Relaxed structures from a DFT study of these cases:
- methoxo(methyl)bis(methylcyclopentadienyl)hafnium adsorbed on a full inhibitor layer of (dimethylamino)trimethylsilane (bound by SiMe3(NMe2) → SiC5H14N* + ½ H2; 2.0 per nm²) on bare W(110)
- the reaction Hf(MeCp)2Me(OMe) → C14H19HfO* + H* (by C-H scission; Hf(MeCp)2Me(OMe) = methoxo(methyl)bis(methylcyclopentadienyl)hafnium) at a full inhibitor layer of (dimethylamino)trimethylsilane (bound by SiMe3(NMe2) → SiC5H14N* + ½ H2; 2.0 per nm²) on bare W(110)
- the reaction Hf(MeCp)2Me(OMe) → Hf(MeCp)2(OMe)* + Me* (Hf(MeCp)2Me(OMe) = methoxo(methyl)bis(methylcyclopentadienyl)hafnium) at a full inhibitor layer of (dimethylamino)trimethylsilane (bound by SiMe3(NMe2) → SiC5H14N* + ½ H2; 2.0 per nm²) on bare W(110)
- the reaction [C5H14NSi]* + Hf(MeCp)2Me(OMe) → Me* + [C5H14NSi]Hf(MeCp)2(OMe)* (Hf(MeCp)2Me(OMe) = methoxo(methyl)bis(methylcyclopentadienyl)hafnium) at a full inhibitor layer of (dimethylamino)trimethylsilane (bound by SiMe3(NMe2) → SiC5H14N* + ½ H2; 2.0 per nm²) on bare W(110)
- methoxo(methyl)bis(methylcyclopentadienyl)hafnium adsorbed on a full inhibitor layer of (dimethylamino)trimethylsilane (bound by SiMe3(NMe2) → SiC5H14N* + ½ H2; 2.0 per nm²), less one molecule per cell, on bare W(110)
- the reaction Hf(MeCp)2Me(OMe) → Hf(MeCp)2(OMe)* + Me* (Hf(MeCp)2Me(OMe) = methoxo(methyl)bis(methylcyclopentadienyl)hafnium) at a full inhibitor layer of (dimethylamino)trimethylsilane (bound by SiMe3(NMe2) → SiC5H14N* + ½ H2; 2.0 per nm²), less one molecule per cell, on bare W(110)

They can include metastable forms and reference structures, such as a clean host or a free molecule. Learned potentials proposed many of the starting structures, and made any amorphous part.

A slab (C29H62HfN3OSi3W84), relaxed in r2SCAN+rVV10 with the first 42 atoms held:
183
Lattice="12.9382 0 0 -5.9863 11.47 0 0 0 30" pbc="T T F"
W 3.862 0.273 6
W 11.586 0.819 6
W 6.373 1.365 6
W 1.159 1.912 6
W 8.883 2.458 6
W 3.669 3.004 6
W -1.545 3.55 6
W 6.179 4.096 6
W 0.965 4.643 6
W 8.69 5.189 6
W 3.476 5.735 6
W -1.738 6.281 6
W 5.986 6.827 6
W 0.772 7.374 6
W 8.497 7.92 6
W 3.283 8.466 6
W -1.931 9.012 6
W 5.793 9.558 6
W 0.579 10.104 6
W -4.635 10.651 6
W 3.09 11.197 6
W 0 0 8.235
W 7.724 0.546 8.235
W 2.51 1.092 8.235
W 10.235 1.639 8.235
W 5.021 2.185 8.235
W -0.193 2.731 8.235
W 7.531 3.277 8.235
W 2.317 3.823 8.235
W 10.042 4.37 8.235
W 4.828 4.916 8.235
W -0.386 5.462 8.235
W 7.338 6.008 8.235
W 2.124 6.554 8.235
W -3.09 7.101 8.235
W 4.635 7.647 8.235
W -0.579 8.193 8.235
W 7.145 8.739 8.235
W 1.931 9.285 8.235
W -3.283 9.832 8.235
W 4.441 10.378 8.235
W -0.772 10.924 8.235
W 8.875 2.478 10.448
W -4.621 10.646 10.445
W 3.873 0.269 10.47
W 11.593 0.815 10.473
W 6.376 1.375 10.472
W 1.175 1.901 10.484
W 3.673 3.002 10.475
W -1.532 3.547 10.479
W 6.179 4.115 10.481
W 0.959 4.624 10.491
W 8.685 5.189 10.491
W 3.461 5.718 10.474
W -1.743 6.271 10.468
W 5.981 6.835 10.473
W 0.778 7.372 10.483
W 8.49 7.909 10.475
W 3.291 8.476 10.484
W -1.924 9.009 10.458
W 5.811 9.569 10.466
W 0.585 10.102 10.474
W 3.082 11.185 10.48
W 7.715 0.539 12.621
W 2.511 1.073 12.621
W 10.226 1.612 12.581
W 5.064 2.185 12.624
W 4.836 4.899 12.609
W 2.121 6.518 12.611
W -3.084 7.103 12.612
W 4.613 7.644 12.604
W -0.602 8.171 12.593
W 7.121 8.768 12.613
W -3.303 9.836 12.604
W -0.771 10.918 12.612
W 0.013 0.007 12.664
W -0.201 2.762 12.709
W 7.549 3.256 12.667
W 9.97 4.384 12.696
W -0.383 5.452 12.668
W 7.327 6.075 12.74
W 2.353 3.788 12.759
W 1.911 9.287 12.805
W 4.397 10.366 12.755
C 11.359 0.381 14.116
H 10.832 1.372 14.436
C 8.911 3.836 14.634
C -0.529 4.004 14.575
H 7.833 3.465 14.725
H -0.339 5.123 14.696
H -1.529 3.854 15.007
H 11.7 0.095 15.112
H 2.515 1.277 15.056
H -2.378 7.104 15.144
H 6.647 8.269 15.145
N 1.75 9.092 15.055
Si 3.246 10.206 15.065
H 4.062 2.161 15.201
H 9.435 3.019 15.15
N 2.356 3.41 15.191
N 7.4 6.294 15.164
H 2.94 7.369 15.204
H 4.152 4.44 15.32
H 5.304 6.244 15.274
H 1.19 7.089 15.32
H 8.418 8.163 15.276
H 0.279 10.59 15.333
H 7.905 0.908 15.401
H -0.318 8.928 15.44
C 3.018 2.133 15.533
H 6.093 4.681 15.533
C 7.482 7.707 15.594
C 2.007 7.763 15.613
Si 8.814 5.325 15.746
H 2.738 5.435 15.67
C 6.16 5.748 15.745
C 0.522 9.589 15.692
H 0.444 0.931 15.844
C 3.184 4.459 15.816
Si 0.669 3.413 15.863
C 8.621 0.293 15.96
C -2.665 6.466 15.989
H 9.478 0.93 16.196
H -1.784 5.874 16.246
H 4.656 8.421 16.219
C 4.339 9.444 16.423
H 5.244 10.047 16.531
H -2.242 11.235 16.504
C 0.268 1.731 16.563
H 2.998 1.951 16.617
H 2.079 7.793 16.71
H 7.379 7.79 16.687
H 6.119 5.91 16.831
H -2.878 7.119 16.841
H 0.64 9.605 16.783
H -3.745 10.381 16.826
H 8.159 0.014 16.913
H -0.786 1.702 16.859
H 3.329 4.272 16.888
H 0.682 5.647 17.029
H -2.204 9.546 16.95
C -2.707 10.498 17.164
C 0.597 4.599 17.325
H 5.837 0.309 17.422
H 0.875 1.527 17.448
H 3.817 9.459 17.387
H 7.672 3.955 17.528
C 8.46 4.71 17.494
H 5.146 2.803 17.788
H -0.376 4.473 17.811
H 9.372 4.241 17.879
H 7.166 10.324 17.907
H 1.364 4.398 18.077
H 8.198 5.515 18.187
H -3.841 8.293 18.348
C 5.689 0.245 18.488
C 5.026 2.714 18.87
H 6.15 9.453 19.048
H 0.203 9.585 18.953
C 6.949 10.195 18.969
H 4.014 3.037 19.125
C 5.284 1.312 19.313
H 5.729 3.405 19.341
C -3.813 8.819 19.29
C -0.109 10.561 19.295
H 6.562 11.143 19.345
O 2.317 1.166 19.373
H 0.859 2.607 19.371
Hf -2.584 11.02 19.36
C -4.774 9.766 19.722
C 1.479 2.033 20.067
H -1.939 8.064 20.23
C -2.808 8.704 20.277
C 5.181 0.806 20.636
C -0.405 10.917 20.625
H 0.804 1.493 20.744
H 2.057 2.745 20.671
C -4.354 10.23 20.99
C -3.144 9.587 21.333
H 4.881 1.374 21.506
H -0.35 10.266 21.483
H -4.864 10.971 21.587
H -2.589 9.732 22.247

A slab (C29H62HfN3OSi3W84), relaxed in r2SCAN+rVV10 with the first 42 atoms held:
183
Lattice="12.9382 0 0 -5.9863 11.47 0 0 0 30" pbc="T T F"
W 3.862 0.273 6
W 11.586 0.819 6
W 6.373 1.365 6
W 1.159 1.912 6
W 8.883 2.458 6
W 3.669 3.004 6
W -1.545 3.55 6
W 6.179 4.096 6
W 0.965 4.643 6
W 8.69 5.189 6
W 3.476 5.735 6
W -1.738 6.281 6
W 5.986 6.827 6
W 0.772 7.374 6
W 8.497 7.92 6
W 3.283 8.466 6
W -1.931 9.012 6
W 5.793 9.558 6
W 0.579 10.104 6
W -4.635 10.651 6
W 3.09 11.197 6
W 0 0 8.235
W 7.724 0.546 8.235
W 2.51 1.092 8.235
W 10.235 1.639 8.235
W 5.021 2.185 8.235
W -0.193 2.731 8.235
W 7.531 3.277 8.235
W 2.317 3.823 8.235
W 10.042 4.37 8.235
W 4.828 4.916 8.235
W -0.386 5.462 8.235
W 7.338 6.008 8.235
W 2.124 6.554 8.235
W -3.09 7.101 8.235
W 4.635 7.647 8.235
W -0.579 8.193 8.235
W 7.145 8.739 8.235
W 1.931 9.285 8.235
W -3.283 9.832 8.235
W 4.441 10.378 8.235
W -0.772 10.924 8.235
W 5.806 9.547 10.445
W 3.866 0.268 10.478
W 11.583 0.821 10.466
W 6.366 1.376 10.466
W 1.168 1.917 10.476
W 8.881 2.458 10.484
W 3.671 2.983 10.466
W -1.54 3.555 10.466
W 6.185 4.114 10.471
W 0.956 4.643 10.47
W 8.685 5.183 10.489
W 3.475 5.728 10.459
W -1.745 6.269 10.481
W 5.984 6.831 10.469
W 0.773 7.386 10.484
W 8.491 7.907 10.478
W 3.281 8.471 10.479
W -1.932 9.017 10.469
W 0.582 10.109 10.49
W -4.622 10.669 10.479
W 3.07 11.184 10.472
W 0.026 0.029 12.609
W 10.267 1.646 12.61
W 5.055 2.175 12.601
W 2.303 3.87 12.609
W 4.792 4.926 12.604
W 2.135 6.591 12.618
W -3.102 7.08 12.623
W 4.602 7.67 12.606
W -0.584 8.182 12.626
W 7.136 8.771 12.607
W -3.274 9.826 12.619
W 4.441 10.357 12.615
W -0.751 10.917 12.63
W 7.761 0.506 12.667
W -0.195 2.705 12.659
W 7.549 3.257 12.66
W 9.987 4.372 12.725
W -0.396 5.454 12.657
W 7.305 6.058 12.74
W 2.498 1.099 12.779
W 1.889 9.231 12.823
C 9.405 0.274 14.301
C 0.707 3.736 14.427
H 1.781 4.169 14.529
H 4.216 10.901 14.503
C 8.924 3.76 14.635
H 7.873 3.307 14.699
H 9.966 1.127 14.765
H 0.157 4.578 14.911
N 7.208 6.093 15.146
H -2.732 7.241 15.112
N 2.448 1.412 15.161
H 4.54 1.699 15.172
H 9.497 2.999 15.18
H 5.11 5.844 15.191
N 1.972 9.325 15.223
H 3.613 3.189 15.338
H 6.23 7.954 15.338
H 7.997 8.06 15.3
H 12.305 0.368 15.383
H 6.025 4.34 15.4
H 2.814 7.403 15.441
H 3.997 8.714 15.434
H -0.145 9.452 15.408
H 5.88 0.226 15.52
H -4.351 10.945 15.499
C 3.652 2.142 15.637
H 0.531 7.836 15.609
H -2.589 11.043 15.569
Si 0.947 2.333 15.658
Si 8.709 5.251 15.715
C 6.001 5.4 15.659
C 7.155 7.475 15.677
Si 2.303 11.066 15.653
C 2.47 0.089 15.837
C 3.008 8.423 15.79
C 0.689 8.894 15.837
C -2.85 6.489 15.906
H -1.893 5.962 15.962
C -0.429 1.155 16.114
H 6.875 1.548 16.098
C 6.727 0.466 16.16
H 11.592 1.741 16.229
H 3.756 2.061 16.727
H 5.919 5.513 16.748
H -3.007 7.034 16.842
H 7.172 7.477 16.777
H 2.436 0.214 16.929
H 2.984 8.445 16.887
H 0.712 9.036 16.928
H -0.208 0.695 17.084
H 4.342 10.674 17.102
H 6.489 0.208 17.197
H 2.057 3.986 17.212
C 3.341 11.093 17.223
C 1.33 3.176 17.304
H 9.441 0.668 17.531
H 7.666 3.859 17.549
C 8.42 4.646 17.481
H -2.008 9.197 17.469
H 0.4 3.612 17.684
H 9.362 4.224 17.849
H 2.837 10.571 18.041
H 1.694 2.477 18.064
H -0.252 7.213 18.07
H 4.473 0.183 18.231
H 8.143 5.451 18.169
C -2.41 8.906 18.43
H -1.372 5.909 18.456
C -0.913 6.823 18.844
H -4 10.432 18.788
C -3.46 9.562 19.129
C -1.965 7.816 19.208
H 1.887 8.132 19.23
C 4.485 0.393 19.304
H 3.586 0.979 19.528
H 5.346 1.044 19.5
H -0.304 6.547 19.707
O 0.407 9.4 19.88
C 1.67 8.843 20.038
H 2.445 9.618 20.022
C -3.655 8.89 20.347
C -2.708 7.832 20.415
Hf -1.355 9.94 20.477
H 1.756 8.304 20.991
H 7.368 0.566 21.139
H -4.376 9.145 21.109
H -2.604 7.12 21.22
H 4.607 1.317 21.909
C 7.283 0.115 22.13
C 4.697 0.292 22.231
H 2.042 10.793 22.202
C -0.076 11.052 22.38
H -3.411 11.159 22.547
C -2.363 10.901 22.564
C -0.409 9.74 22.798
H 7.541 0.884 22.863
C -1.816 9.647 22.919
H 0.298 8.943 22.981
H -2.371 8.774 23.226

A slab (C29H62HfN3OSi3W84), relaxed in r2SCAN+rVV10 with the first 42 atoms held:
183
Lattice="12.9382 0 0 -5.9863 11.47 0 0 0 30" pbc="T T F"
W 3.862 0.273 6
W 11.586 0.819 6
W 6.373 1.365 6
W 1.159 1.912 6
W 8.883 2.458 6
W 3.669 3.004 6
W -1.545 3.55 6
W 6.179 4.096 6
W 0.965 4.643 6
W 8.69 5.189 6
W 3.476 5.735 6
W -1.738 6.281 6
W 5.986 6.827 6
W 0.772 7.374 6
W 8.497 7.92 6
W 3.283 8.466 6
W -1.931 9.012 6
W 5.793 9.558 6
W 0.579 10.104 6
W -4.635 10.651 6
W 3.09 11.197 6
W 0 0 8.235
W 7.724 0.546 8.235
W 2.51 1.092 8.235
W 10.235 1.639 8.235
W 5.021 2.185 8.235
W -0.193 2.731 8.235
W 7.531 3.277 8.235
W 2.317 3.823 8.235
W 10.042 4.37 8.235
W 4.828 4.916 8.235
W -0.386 5.462 8.235
W 7.338 6.008 8.235
W 2.124 6.554 8.235
W -3.09 7.101 8.235
W 4.635 7.647 8.235
W -0.579 8.193 8.235
W 7.145 8.739 8.235
W 1.931 9.285 8.235
W -3.283 9.832 8.235
W 4.441 10.378 8.235
W -0.772 10.924 8.235
W 5.805 9.549 10.443
W 3.872 0.271 10.469
W 11.59 0.825 10.473
W 6.371 1.382 10.463
W 1.165 1.917 10.479
W 8.885 2.459 10.488
W 3.665 2.991 10.478
W -1.548 3.55 10.458
W 6.182 4.113 10.478
W 0.956 4.635 10.48
W 8.682 5.183 10.488
W 3.469 5.721 10.47
W -1.745 6.264 10.478
W 5.976 6.827 10.47
W 0.777 7.385 10.478
W 8.487 7.905 10.474
W 3.28 8.47 10.478
W -1.935 9.014 10.462
W 0.586 10.111 10.486
W -4.624 10.668 10.474
W 3.075 11.188 10.471
W 0.031 0.028 12.624
W 10.284 1.654 12.613
W 5.074 2.179 12.611
W 4.784 4.915 12.617
W -0.418 5.484 12.618
W 2.105 6.564 12.627
W -3.114 7.087 12.623
W 4.59 7.666 12.604
W -0.596 8.189 12.62
W 7.132 8.763 12.594
W -3.272 9.805 12.608
W 4.424 10.348 12.603
W -0.731 10.916 12.601
W 7.773 0.519 12.672
W 2.551 1.072 12.726
W -0.176 2.715 12.698
W 7.559 3.261 12.669
W 2.28 3.853 12.669
W 9.996 4.382 12.726
W 7.304 6.056 12.74
W 1.878 9.24 12.803
C 9.438 0.267 14.298
H 4.252 10.883 14.473
C 0.797 3.314 14.64
H 10.016 1.13 14.736
H 7.9 3.319 14.723
H 1.831 3.786 14.735
C 8.938 3.796 14.66
H 6.563 11.139 14.842
N 2.626 1.077 15.098
H 4.648 1.674 15.109
N 7.203 6.107 15.135
H 9.534 3.044 15.194
H 0.194 4.066 15.171
H 5.103 5.826 15.153
H -2.727 7.261 15.189
N 1.842 9.396 15.195
H -3.892 10.495 15.205
H 6.194 7.955 15.304
H 7.962 8.084 15.287
H -0.203 9.939 15.318
H -2.158 10.833 15.325
H 6.038 4.339 15.399
H 2.321 7.354 15.421
H 0.107 8.203 15.385
H 3.521 2.977 15.491
H 3.715 8.436 15.486
H 6.201 0.743 15.621
Si 1.029 1.745 15.629
C 3.717 1.917 15.64
C 5.998 5.404 15.635
C -3.149 11.181 15.624
C 12.722 0.351 15.697
Si 8.699 5.28 15.75
C 7.123 7.491 15.656
C 0.47 9.183 15.716
Si 2.409 11.058 15.691
C 2.674 8.322 15.791
H 11.749 0.783 15.942
C -2.859 6.517 15.985
H -1.908 5.979 16.054
C 7.017 0.659 16.331
H 7.42 1.664 16.487
H 7.02 11.166 16.529
H 3.866 1.72 16.711
H 5.892 5.535 16.719
H -3.215 11.163 16.722
H 2.288 4.864 16.844
H 7.124 7.499 16.757
H 0.456 9.214 16.815
H -3.01 7.054 16.929
H 2.6 8.329 16.886
H 4.428 10.25 16.992
H 3.498 6.118 17.06
H 0.649 6.798 17.07
C 3.534 10.844 17.188
H 6.641 0.29 17.29
H 9.845 0.366 17.518
C 1.187 2.094 17.477
C 8.349 4.686 17.511
C 3.036 5.252 17.541
H 7.605 3.888 17.565
H 3.825 4.494 17.639
H 1.811 2.946 17.741
H 0.189 2.269 17.892
H 9.283 4.297 17.931
H 1.58 1.213 17.994
H -0.252 4.472 18.001
H 2.994 10.392 18.025
C 0.398 6.596 18.099
H 8.024 5.497 18.17
C -0.089 5.361 18.592
H 5.291 6.207 18.87
H 3.781 8.421 19.028
H 0.872 8.499 19.148
C 0.515 7.48 19.186
Hf 2.227 5.687 19.605
C 4.643 6.474 19.691
C 3.842 7.641 19.773
C -0.29 5.474 19.982
O 2.204 3.873 20.234
H 5.358 3.851 20.277
H 1.259 2.058 20.433
H -0.72 3.429 20.434
C 0.12 6.778 20.36
H 3.021 2.033 20.606
C 2.119 2.618 20.818
C -0.836 4.416 20.88
C 4.446 5.704 20.855
C 3.14 7.593 20.994
H -1.902 4.578 21.058
C 5.12 4.414 21.182
H 0.085 7.179 21.363
H 2.441 8.331 21.354
H 6.057 4.591 21.716
C 3.49 6.387 21.651
H 4.491 3.789 21.815
H 2.014 2.698 21.907
H -0.336 4.408 21.851
H 3.111 6.048 22.605

A slab (C29H62HfN3OSi3W84), relaxed in r2SCAN+rVV10 with the first 42 atoms held:
183
Lattice="12.9382 0 0 -5.9863 11.47 0 0 0 30" pbc="T T F"
W 3.862 0.273 6
W 11.586 0.819 6
W 6.373 1.365 6
W 1.159 1.912 6
W 8.883 2.458 6
W 3.669 3.004 6
W -1.545 3.55 6
W 6.179 4.096 6
W 0.965 4.643 6
W 8.69 5.189 6
W 3.476 5.735 6
W -1.738 6.281 6
W 5.986 6.827 6
W 0.772 7.374 6
W 8.497 7.92 6
W 3.283 8.466 6
W -1.931 9.012 6
W 5.793 9.558 6
W 0.579 10.104 6
W -4.635 10.651 6
W 3.09 11.197 6
W 0 0 8.235
W 7.724 0.546 8.235
W 2.51 1.092 8.235
W 10.235 1.639 8.235
W 5.021 2.185 8.235
W -0.193 2.731 8.235
W 7.531 3.277 8.235
W 2.317 3.823 8.235
W 10.042 4.37 8.235
W 4.828 4.916 8.235
W -0.386 5.462 8.235
W 7.338 6.008 8.235
W 2.124 6.554 8.235
W -3.09 7.101 8.235
W 4.635 7.647 8.235
W -0.579 8.193 8.235
W 7.145 8.739 8.235
W 1.931 9.285 8.235
W -3.283 9.832 8.235
W 4.441 10.378 8.235
W -0.772 10.924 8.235
W 5.806 9.547 10.445
W 3.865 0.269 10.477
W 11.582 0.821 10.467
W 6.366 1.377 10.464
W 1.168 1.917 10.477
W 8.882 2.458 10.485
W 3.671 2.984 10.464
W -1.54 3.555 10.468
W 6.186 4.116 10.471
W 0.956 4.643 10.468
W 8.686 5.183 10.49
W 3.476 5.728 10.459
W -1.744 6.269 10.48
W 5.985 6.831 10.47
W 0.773 7.385 10.483
W 8.491 7.907 10.479
W 3.282 8.471 10.478
W -1.932 9.017 10.47
W 0.581 10.109 10.489
W -4.622 10.67 10.479
W 3.07 11.183 10.472
W 0.024 0.029 12.611
W 10.263 1.644 12.614
W 5.053 2.177 12.597
W 2.304 3.871 12.606
W 4.794 4.927 12.603
W 2.137 6.59 12.616
W -3.1 7.08 12.622
W 4.605 7.67 12.606
W -0.587 8.18 12.626
W 7.136 8.77 12.608
W -3.275 9.828 12.62
W 4.439 10.356 12.617
W -0.752 10.918 12.629
W 7.76 0.502 12.665
W -0.199 2.705 12.658
W 7.548 3.256 12.658
W 9.986 4.373 12.729
W -0.396 5.452 12.662
W 7.311 6.059 12.747
W 2.496 1.102 12.781
W 1.89 9.229 12.819
C 9.393 0.266 14.313
C 0.699 3.755 14.414
H 1.776 4.18 14.523
H 4.201 10.892 14.512
C 8.919 3.742 14.634
H 7.869 3.283 14.693
H 9.948 1.116 14.787
H 0.154 4.602 14.898
N 7.22 6.087 15.149
N 2.44 1.443 15.164
H 4.53 1.743 15.184
H 9.494 2.976 15.172
H 5.117 5.886 15.179
H -2.662 7.152 15.221
N 1.964 9.304 15.211
H 3.594 3.227 15.345
H 6.29 7.974 15.329
H 8.061 8.031 15.335
H 12.304 0.374 15.382
H 5.996 4.361 15.386
H 2.834 7.394 15.423
H 3.997 8.722 15.434
H -0.156 9.407 15.399
H 5.84 0.191 15.462
H -4.353 10.978 15.515
C 3.637 2.18 15.644
H 0.535 7.792 15.563
Si 2.269 11.048 15.643
H -2.593 11.073 15.568
Si 0.93 2.355 15.656
Si 8.698 5.211 15.743
C 5.995 5.42 15.651
C 7.194 7.468 15.687
C 2.471 0.124 15.843
C 3.009 8.414 15.78
C 0.685 8.848 15.811
H 6.82 1.524 16.032
C -2.827 6.397 16
C 6.673 0.444 16.116
C -0.436 1.164 16.111
H -1.897 5.822 16.061
H 11.58 1.743 16.226
H 3.732 2.104 16.735
H 5.906 5.527 16.74
H 7.187 7.462 16.787
H 2.445 0.257 16.934
H -2.976 6.92 16.948
H 2.977 8.427 16.877
H 0.711 8.957 16.906
H -0.207 0.712 17.083
H 4.287 10.682 17.12
H 6.411 0.211 17.154
H 2.03 4.013 17.209
C 3.278 11.083 17.235
C 1.292 3.213 17.296
H 7.581 3.782 17.503
C 8.337 4.571 17.482
H 9.358 0.657 17.551
H 0.357 3.666 17.644
H -1.59 9.663 17.671
H 9.264 4.149 17.885
H -4.247 9.923 17.92
H 2.783 10.544 18.049
H 1.622 2.521 18.077
H 8.028 5.367 18.166
H -0.222 6.759 18.276
C -2.234 9.038 18.275
C -3.635 9.179 18.402
H 0.339 10.321 18.945
H 2.813 0.514 19.104
C -1.82 7.934 19.066
C -0.447 7.353 19.168
H 0.323 8.119 19.252
C -4.097 8.182 19.286
H 7.817 8.031 19.594
C -2.976 7.416 19.695
H 1.254 0.101 19.815
H 6.405 0.362 19.865
C 2.327 0.167 20.024
H -0.365 6.693 20.033
C 0.315 10.745 19.959
H -2.993 6.567 20.362
H 1.19 10.368 20.504
O -0.858 10.426 20.629
Hf -2.66 9.715 20.662
H 2.464 0.949 20.777
H 8.051 8.038 22.18
H -5.115 10.702 22.414
C -4.108 8.722 22.476
C -4.229 10.118 22.604
H -2.345 7.378 22.776
C -2.761 8.376 22.772
C -2.966 10.629 23.006
C -2.064 9.554 23.141
H 3.262 0.2 23.159
H -0.063 8.788 23.213
H -0.171 10.548 23.187
C -0.639 9.642 23.571
H -0.567 9.659 24.662

A slab (C29H62HfN3OSi3W84), relaxed in r2SCAN+rVV10 with the first 42 atoms held:
183
Lattice="12.9382 0 0 -5.9863 11.47 0 0 0 30" pbc="T T F"
W 3.862 0.273 6
W 11.586 0.819 6
W 6.373 1.365 6
W 1.159 1.912 6
W 8.883 2.458 6
W 3.669 3.004 6
W -1.545 3.55 6
W 6.179 4.096 6
W 0.965 4.643 6
W 8.69 5.189 6
W 3.476 5.735 6
W -1.738 6.281 6
W 5.986 6.827 6
W 0.772 7.374 6
W 8.497 7.92 6
W 3.283 8.466 6
W -1.931 9.012 6
W 5.793 9.558 6
W 0.579 10.104 6
W -4.635 10.651 6
W 3.09 11.197 6
W 0 0 8.235
W 7.724 0.546 8.235
W 2.51 1.092 8.235
W 10.235 1.639 8.235
W 5.021 2.185 8.235
W -0.193 2.731 8.235
W 7.531 3.277 8.235
W 2.317 3.823 8.235
W 10.042 4.37 8.235
W 4.828 4.916 8.235
W -0.386 5.462 8.235
W 7.338 6.008 8.235
W 2.124 6.554 8.235
W -3.09 7.101 8.235
W 4.635 7.647 8.235
W -0.579 8.193 8.235
W 7.145 8.739 8.235
W 1.931 9.285 8.235
W -3.283 9.832 8.235
W 4.441 10.378 8.235
W -0.772 10.924 8.235
W 3.865 0.27 10.472
W 11.589 0.816 10.471
W 6.367 1.376 10.46
W 1.164 1.9 10.489
W 8.877 2.469 10.476
W 3.663 2.985 10.466
W -1.539 3.565 10.455
W 6.183 4.116 10.475
W 0.955 4.631 10.481
W 8.683 5.189 10.487
W 3.468 5.724 10.47
W -1.75 6.266 10.472
W 5.98 6.833 10.47
W 0.773 7.374 10.492
W 8.487 7.907 10.478
W 3.278 8.468 10.482
W -1.928 9.009 10.462
W 5.815 9.562 10.458
W 0.585 10.104 10.485
W -4.619 10.656 10.474
W 3.072 11.185 10.461
W 10.215 1.658 12.546
W 5.067 2.177 12.598
W 4.81 4.915 12.601
W 2.125 6.55 12.65
W -3.092 7.086 12.617
W 4.596 7.661 12.599
W -0.581 8.192 12.614
W 7.126 8.775 12.615
W -3.291 9.811 12.595
W 4.422 10.362 12.614
W -0.731 10.909 12.604
W -0.003 0.024 12.722
W 7.753 0.511 12.662
W -0.216 2.678 12.665
W 7.557 3.269 12.666
W 2.29 3.796 12.655
W 10.007 4.38 12.734
W -0.398 5.402 12.669
W 7.304 6.054 12.737
W 2.559 1.097 12.75
W 1.886 9.216 12.818
C 9.407 0.329 14.28
C 1.358 5.273 14.366
H 4.266 10.994 14.472
C -0.22 1.283 14.63
H 9.927 1.222 14.71
H -0.319 2.423 14.685
H 7.931 3.3 14.721
C 8.96 3.803 14.665
H 1.798 4.279 14.685
H 0.286 5.2 14.722
H 1.834 6.017 15.026
H -1.668 10.911 15.034
H 11.783 0.959 15.104
H 4.601 1.855 15.136
H 5.071 5.723 15.112
N 7.157 6.064 15.134
H -2.904 7.357 15.123
N 2.745 0.843 15.17
H 9.565 3.068 15.213
H -3.279 10.183 15.165
H 6.1 7.878 15.32
H 7.86 8.055 15.281
N 2.076 9.395 15.261
H 6.044 4.264 15.398
H 3.077 7.541 15.42
H 4.138 8.935 15.438
H 6.032 0.472 15.526
H -0.028 9.47 15.507
C -2.645 11.008 15.517
H 3.236 2.867 15.594
C 5.968 5.329 15.623
H 0.677 7.861 15.632
C 3.662 1.873 15.705
Si 8.68 5.287 15.739
C 7.042 7.44 15.662
Si 2.386 11.133 15.685
C 3.179 8.561 15.798
Si 1.081 0.962 15.891
H -1.952 6.122 15.919
C -2.936 6.596 15.917
C 0.826 8.913 15.89
H 7.368 10.055 16.093
C 6.84 0.55 16.244
H 7.078 1.613 16.345
H -2.508 10.905 16.604
H 1.245 3.328 16.746
H 5.838 5.475 16.704
H 3.9 1.674 16.76
H 7.058 7.449 16.763
C -5.353 10.858 16.799
H -3.067 7.122 16.87
H 3.174 8.554 16.894
H 0.874 9.012 16.986
H 4.487 10.763 17.033
H 6.516 0.176 17.222
C 1.11 2.331 17.175
C 3.501 11.197 17.205
H 2.93 6.1 17.408
H 6.672 11.057 17.368
H 9.627 0.782 17.467
H 7.666 3.851 17.542
C 8.362 4.694 17.503
H -4.596 10.513 17.506
H -0.949 4.505 17.557
H 0.141 2.326 17.683
H -0.248 7.083 17.73
H 4.035 3.709 17.811
H 1.875 2.191 17.942
H 9.314 4.36 17.928
H 3.061 10.703 18.076
H 7.984 5.484 18.159
C -0.91 5.089 18.465
C 2.954 6.123 18.488
C -0.573 6.465 18.553
C 4.315 3.941 18.839
H 5.4 4.082 18.862
H 1.928 8.041 19
C 3.611 5.166 19.316
C 2.463 7.163 19.327
H 11.488 2.53 19.404
H 4.083 3.073 19.46
C -1.28 4.639 19.764
Hf 1.138 5.146 19.827
C -0.689 6.862 19.897
H 10.064 3.262 20.14
C 11.158 3.28 20.124
H 0.771 1.359 20.169
H -0.461 7.84 20.294
O 1.332 3.321 20.402
H 2.477 1.622 20.584
C 3.463 5.586 20.651
C -1.098 5.733 20.658
C 2.73 6.807 20.675
C 1.455 1.985 20.755
H -1.428 2.974 21.111
H 3.8 5.038 21.519
H 2.5 7.395 21.55
H -1.312 5.723 21.717
H 1.223 1.842 21.816
